Relaxed surfaces of PdLi3 (Fm-3m)

Miller indices refer to the conventional cell with roughly a = 6.1 Å. A slab's termination, or an adsorbate's site, needn't be the most stable one. Unless it was free, the lattice is the bulk crystal's, which may come from another functional.

A (311) slab (60 Li and 20 Pd atoms), relaxed in r2SCAN with the first 22 atoms held:
80
Lattice="7.5206 0 0 2.5069 8.3143 0 0 0 32.7944" pbc="T T F"
Li 6.267 2.645 14.083
Li 7.521 6.803 14.083
Li 3.76 3.401 14.546
Li 5.014 7.558 14.546
Li 0 0 15.009
Li 1.253 4.157 15.009
Pd 5.014 0.756 15.471
Pd 6.267 4.913 15.471
Li 2.507 1.512 15.934
Li 3.76 5.669 15.934
Li 7.521 2.268 16.397
Li 8.774 6.425 16.397
Li 5.014 3.023 16.86
Li 6.267 7.181 16.86
Pd 2.507 3.779 17.323
Pd 3.76 7.936 17.323
Li 6.267 0.378 17.786
Li 7.521 4.535 17.786
Li 3.76 1.134 18.249
Li 5.014 5.291 18.249
Li 1.253 1.89 18.711
Li 2.507 6.047 18.711
Li 4.139 3.303 6.876
Li 7.426 4.629 7.255
Li 6.287 0.297 7.417
Li 4.744 7.641 7.788
Pd 4.043 1.186 8.319
Li 1.459 2.063 8.291
Li 2.538 5.832 8.336
Pd 5.192 5.101 8.357
Li 6.214 2.7 8.958
Li 7.132 6.826 9.099
Pd 0.158 0.009 9.592
Li 3.618 3.44 9.623
Pd 8.496 4.237 9.627
Li 5.309 0.698 10.414
Li 2.645 0.823 10.423
Li 4.192 6.308 10.401
Li 6.268 4.799 10.575
Li 7.752 2.206 11.191
Li 8.958 6.381 11.151
Pd 5.147 2.892 11.8
Pd 6.384 7.154 11.803
Li 2.584 3.779 12.049
Li 3.701 7.974 12.298
Li 7.586 4.527 12.728
Li 6.222 0.393 12.779
Li 3.671 1.163 13.056
Li 4.944 5.285 13.051
Pd 2.467 6.045 13.632
Pd 1.23 1.929 13.654
Pd 7.544 6.764 19.141
Pd 6.307 2.647 19.163
Li 3.83 3.407 19.743
Li 5.103 7.53 19.738
Li 2.552 8.299 20.015
Li 8.708 4.166 20.066
Li 5.073 0.718 20.496
Li 6.19 4.913 20.745
Pd 2.39 1.538 20.992
Pd 3.627 5.8 20.994
Li 7.336 2.311 21.643
Li 8.542 6.486 21.604
Li 2.506 3.894 22.219
Li 4.582 2.385 22.394
Li 6.129 7.87 22.371
Li 3.465 7.995 22.38
Pd 6.109 0.368 23.203
Pd 7.798 4.455 23.167
Li 5.156 5.252 23.171
Li 1.642 1.867 23.695
Li 2.56 5.992 23.836
Pd 3.582 3.591 24.438
Li 6.236 2.861 24.458
Li 7.315 6.63 24.504
Pd 4.731 7.507 24.475
Li 4.03 1.051 25.006
Li 7.501 0.081 25.377
Li 1.348 4.063 25.54
Li 4.635 5.389 25.918

A (221) slab (45 Li and 15 Pd atoms), relaxed in r2SCAN:
60
Lattice="4.342 0 0 0 13.026 0 0 0 29.6313" pbc="T T F"
Li 2.171 1.797 7.139
Li 2.171 6.476 7.763
Li 2.171 11.779 7.831
Li 0 4.674 7.92
Pd 0 0.122 7.959
Li 0 10.164 8.635
Pd 2.171 3.733 8.935
Li 0 2.235 9.215
Li 2.171 8.607 9.328
Pd 0 7.104 9.525
Li 2.171 0.717 9.645
Li 0 12.286 10.244
Li 2.171 5.865 10.277
Pd 2.171 10.866 10.504
Li 0 4.429 10.664
Li 0 9.377 11.156
Li 2.171 2.882 11.348
Pd 0 1.426 11.767
Li 2.171 7.979 11.895
Li 0 6.545 12.233
Li 2.171 13.016 12.235
Pd 2.171 5.104 12.774
Li 0 11.56 12.782
Li 2.171 10.185 13.182
Li 0 3.612 13.264
Pd 0 8.723 13.781
Li 2.171 2.104 13.896
Li 0 0.699 14.294
Li 2.171 7.235 14.358
Li 0 5.789 14.816
Pd 2.171 12.302 14.816
Li 2.171 4.344 15.274
Li 0 10.88 15.337
Li 2.171 9.474 15.736
Pd 0 2.856 15.851
Li 2.171 1.394 16.449
Li 0 7.967 16.367
Li 0 0.019 16.849
Pd 2.171 6.475 16.857
Li 0 5.034 17.399
Li 2.171 11.589 17.396
Li 2.171 3.6 17.737
Pd 0 10.153 17.864
Li 2.171 8.696 18.283
Li 0 2.202 18.475
Li 0 7.15 18.967
Pd 2.171 0.713 19.127
Li 2.171 5.714 19.355
Li 0 12.319 19.387
Li 2.171 10.861 19.986
Pd 0 4.474 20.107
Li 2.171 2.972 20.304
Li 0 9.344 20.417
Pd 2.171 7.845 20.696
Li 0 1.415 20.997
Li 0 6.904 21.711
Pd 0 11.457 21.673
Li 2.171 12.826 21.8
Li 2.171 5.103 21.868
Li 2.171 9.781 22.492

A (531) slab (30 Li and 10 Pd atoms), relaxed in r2SCAN with the first 16 atoms held:
40
Lattice="7.5206 0 0 -1.2534 7.4154 0 0 0 24.3999" pbc="T T F"
Li 3.76 6.992 10.254
Pd 3.76 1.907 10.513
Li 2.507 4.237 10.773
Li 1.253 6.568 11.032
Li 1.253 1.483 11.292
Pd 0 3.814 11.551
Li 6.267 6.144 11.811
Li 6.267 1.059 12.07
Li 5.014 3.39 12.33
Pd 3.76 5.72 12.589
Li 3.76 0.636 12.849
Li 2.507 2.966 13.108
Li 1.253 5.297 13.368
Pd 1.253 0.212 13.627
Li 0 2.542 13.887
Li 6.267 4.873 14.146
Li 0.129 1.357 6.984
Li 5.057 5.786 7.428
Pd 6.157 3.37 7.76
Li 5.079 0.895 8.059
Li 3.601 3.279 8.068
Li 2.406 0.396 8.697
Pd 2.613 5.601 8.654
Li -0.023 5.301 8.898
Li 1.008 2.92 9.075
Pd 7.413 0.115 9.31
Li 6.19 2.335 9.901
Li 5.017 4.681 9.888
Li 5.051 7.23 14.268
Pd 5.112 2.046 14.835
Li 3.811 4.32 14.936
Li 2.641 6.66 15.103
Li 2.605 1.819 15.52
Pd 1.151 4 15.528
Li -0.096 1.31 16.144
Li 0.056 6.28 16.096
Pd 4.91 6.136 16.401
Li 6.099 3.803 16.676
Li 4.816 0.785 17.18
Li 2.811 4.741 17.385
